Relaxed structures from a DFT study of the reaction C (adatom) + Si (top layer) → C (top layer) + Si (adatom) (an adatom's exchange into the top layer) on clean Si(001)-2×1, strained by −1.5% in its plane

They can include metastable forms and reference structures, such as a clean host or a free molecule. Learned potentials proposed many of the starting structures, and made any amorphous part.

A slab (CH32Si112), relaxed in r2SCAN+rVV10 with the first 64 atoms held:
145
Lattice="15.1441 0 0 0 15.1441 0 0 0 22.5" pbc="T T F"
H 1.893 0.771 6
H 5.679 0.771 6
H 9.465 0.771 6
H 13.251 0.771 6
H 1.893 3.015 6
H 5.679 3.015 6
H 9.465 3.015 6
H 13.251 3.015 6
H 1.893 4.557 6
H 5.679 4.557 6
H 9.465 4.557 6
H 13.251 4.557 6
H 1.893 6.801 6
H 5.679 6.801 6
H 9.465 6.801 6
H 13.251 6.801 6
H 1.893 8.343 6
H 5.679 8.343 6
H 9.465 8.343 6
H 13.251 8.343 6
H 1.893 10.587 6
H 5.679 10.587 6
H 9.465 10.587 6
H 13.251 10.587 6
H 1.893 12.129 6
H 5.679 12.129 6
H 9.465 12.129 6
H 13.251 12.129 6
H 1.893 14.373 6
H 5.679 14.373 6
H 9.465 14.373 6
H 13.251 14.373 6
Si 1.893 1.893 6.98
Si 5.679 1.893 6.98
Si 9.465 1.893 6.98
Si 13.251 1.893 6.98
Si 1.893 5.679 6.98
Si 5.679 5.679 6.98
Si 9.465 5.679 6.98
Si 13.251 5.679 6.98
Si 1.893 9.465 6.98
Si 5.679 9.465 6.98
Si 9.465 9.465 6.98
Si 13.251 9.465 6.98
Si 1.893 13.251 6.98
Si 5.679 13.251 6.98
Si 9.465 13.251 6.98
Si 13.251 13.251 6.98
Si 0 1.893 8.354
Si 3.786 1.893 8.354
Si 7.572 1.893 8.354
Si 11.358 1.893 8.354
Si 0 5.679 8.354
Si 3.786 5.679 8.354
Si 7.572 5.679 8.354
Si 11.358 5.679 8.354
Si 0 9.465 8.354
Si 3.786 9.465 8.354
Si 7.572 9.465 8.354
Si 11.358 9.465 8.354
Si 0 13.251 8.354
Si 3.786 13.251 8.354
Si 7.572 13.251 8.354
Si 11.358 13.251 8.354
Si 11.381 0.002 9.729
Si 3.847 3.787 9.732
Si 7.543 3.791 9.737
Si 11.43 3.791 9.736
Si 15.129 3.785 9.731
Si 3.812 7.569 9.71
Si 7.521 7.57 9.71
Si 11.364 7.569 9.722
Si 15.052 7.568 9.692
Si 3.858 11.363 9.719
Si 7.546 11.356 9.731
Si 11.418 11.36 9.725
Si 15.123 11.367 9.722
Si 3.801 15.139 9.736
Si 7.503 15.142 9.734
Si 15.1 15.141 9.742
Si 1.841 7.538 10.922
Si 9.44 0.002 11.001
Si 1.919 3.763 11.014
Si 9.492 3.787 11.002
Si 9.433 7.57 11.007
Si 1.928 11.399 10.98
Si 9.488 11.356 11.001
Si 1.881 15.126 11.046
Si 13.232 0.013 11.201
Si 5.691 3.804 11.221
Si 13.297 3.804 11.219
Si 5.674 7.562 11.163
Si 13.213 7.566 11.176
Si 5.697 11.344 11.209
Si 13.279 11.369 11.192
Si 5.64 15.136 11.216
Si 1.867 9.454 12.185
Si 9.473 1.894 12.348
Si 1.897 5.684 12.302
Si 9.468 13.251 12.343
Si 1.912 1.883 12.374
Si 9.468 5.677 12.353
Si 9.458 9.466 12.351
Si 1.92 13.228 12.421
Si 5.679 1.898 12.625
Si 13.269 1.904 12.634
Si 5.652 5.718 12.637
Si 13.274 5.716 12.644
Si 5.674 9.425 12.603
Si 13.225 9.454 12.578
Si 5.674 13.229 12.642
Si 13.253 13.263 12.62
Si 3.584 9.251 13.706
Si 0.123 9.422 13.738
Si 0.124 1.803 13.913
Si 7.676 1.783 13.889
Si 3.703 2.039 13.919
Si 11.268 2.013 13.896
Si 11.267 5.576 13.896
Si 0.162 5.779 13.903
Si 7.662 5.798 13.892
Si 3.605 5.9 13.851
Si 7.659 9.343 13.897
Si 11.258 9.579 13.889
Si 11.259 13.143 13.89
Si 0.082 13.404 13.934
Si 7.678 13.36 13.89
Si 3.719 13.043 13.989
C 3.096 7.605 14.544
Si 10.371 0.007 14.631
Si 8.563 3.793 14.628
Si 10.367 7.577 14.637
Si 8.559 11.349 14.629
Si 0.962 11.381 14.576
Si 1.04 3.795 14.671
Si 2.845 15.119 14.705
Si 1.16 7.67 14.951
Si 3.247 3.962 15.283
Si 3.141 11.068 15.278
Si 0.616 0.027 15.399
Si 8.157 0.001 15.388
Si 10.779 3.794 15.393
Si 8.155 7.57 15.398
Si 10.776 11.359 15.388
Si 3.01 8.264 16.348
